Relaxed crystal structures

K2SrSn4 (I4/mcm), relaxed in r2SCAN:
{"group": "I4/mcm", "cell": {"a": 8.712, "c": 14.023}, "sites": [["Sr", "4a", 0, 0, 0.25], ["K", "8h", 0.3432, 0.8432, 0], ["Sn", "16l", 0.1444, 0.6444, 0.1933]]}

K2SrSn4 (Cmc21), relaxed in r2SCAN:
{"group": "Cmc2_1", "cell": {"a": 6.246, "b": 14.909, "c": 11.406}, "sites": [["K", "4a", 0, 0.0103, 0], ["K", "4a", 0, 0.4321, 0.2316], ["Sr", "4a", 0, 0.2524, 0.4936], ["Sn", "4a", 0, 0.1918, 0.8068], ["Sn", "4a", 0, 0.3616, 0.9444], ["Sn", "8b", 0.2355, 0.1538, 0.2309]]}

K2SrSn4 (P21/m), relaxed in r2SCAN:
{"group": "P2_1/m", "cell": {"a": 10.928, "b": 6.913, "c": 7.046, "beta": 87.01}, "sites": [["Sr", "2e", 0.9767, 0.75, 0.1943], ["K", "2e", 0.2638, 0.75, 0.6069], ["K", "2e", 0.5056, 0.75, 0.1804], ["Sn", "2e", 1.0664, 0.25, 0.3196], ["Sn", "2e", 0.3317, 0.25, 0.3895], ["Sn", "4f", 0.2395, 0.0311, 0.0712]]}

Cs2SrSn4 (P21/m), relaxed in r2SCAN:
{"group": "P2_1/m", "cell": {"a": 11.658, "b": 7.076, "c": 7.295, "beta": 88.35}, "sites": [["Sr", "2e", 0.9853, 0.75, 0.188], ["Cs", "2e", 0.2546, 0.75, 0.5952], ["Cs", "2e", 0.5082, 0.75, 0.1802], ["Sn", "2e", 0.0784, 0.25, 0.3384], ["Sn", "2e", 0.3321, 0.25, 0.355], ["Sn", "4f", 0.2208, 0.0375, 0.0689]]}

Cs2SrSn4 (C2/m), relaxed in r2SCAN:
{"group": "C2/m", "cell": {"a": 10.097, "b": 11.626, "c": 10.736, "beta": 90.71}, "sites": [["Cs", "4g", 0, 0.2231, 0], ["Cs", "4i", 0.3378, 0, 0.2824], ["Sr", "4h", 0, 0.1986, 0.5], ["Sn", "4i", 0.0559, 0, 0.7326], ["Sn", "4i", 0.2857, 0, 0.8988], ["Sn", "8j", 0.205, 0.3721, 0.3352]]}

Cs2SrSn4 (Cmcm), relaxed in r2SCAN:
{"group": "Cmcm", "cell": {"a": 8.567, "b": 14.048, "c": 11.444}, "sites": [["Cs", "4a", 0, 0, 0], ["Cs", "4c", 0, 0.2652, 0.25], ["Sr", "4b", 0, 0.5, 0], ["Sn", "8f", 0, 0.2818, 0.6252], ["Sn", "8g", 0.1766, 0.5646, 0.25]]}

Cs2SrPbSn3 (P21/m), relaxed in r2SCAN:
{"group": "P2_1/m", "cell": {"a": 11.606, "b": 7.135, "c": 7.362, "beta": 88.52}, "sites": [["Sr", "2e", 0.9871, 0.75, 0.1754], ["Cs", "2e", 0.2608, 0.75, 0.5993], ["Cs", "2e", 0.5087, 0.75, 0.1792], ["Pb", "2e", 0.0736, 0.25, 0.3507], ["Sn", "2e", 0.3359, 0.25, 0.355], ["Sn", "4f", 0.2219, 0.0398, 0.0738]]}

Cs2SrPbSn3 (P21/m), relaxed in r2SCAN:
{"group": "P2_1/m", "cell": {"a": 11.693, "b": 7.141, "c": 7.281, "beta": 88.23}, "sites": [["Sr", "2e", 0.9862, 0.75, 0.1865], ["Cs", "2e", 0.2525, 0.75, 0.5986], ["Cs", "2e", 0.5058, 0.75, 0.1727], ["Sn", "2e", 0.0757, 0.25, 0.3369], ["Pb", "2e", 0.3336, 0.25, 0.3691], ["Sn", "4f", 0.2206, 0.04, 0.0702]]}

Cs2SrPbSn3 (Pmn21), relaxed in r2SCAN:
{"group": "Pmn2_1", "cell": {"a": 7.008, "b": 11.693, "c": 7.383}, "sites": [["Sr", "2a", 0, 0.0231, 0.785], ["Cs", "2a", 0, 0.7557, 0.1476], ["Cs", "2a", 0, 0.4886, 0.8298], ["Sn", "2a", 0, 0.0624, 0.3301], ["Pb", "2a", 0, 0.3197, 0.401], ["Sn", "4b", 0.2178, 0.2177, 0.0949]]}
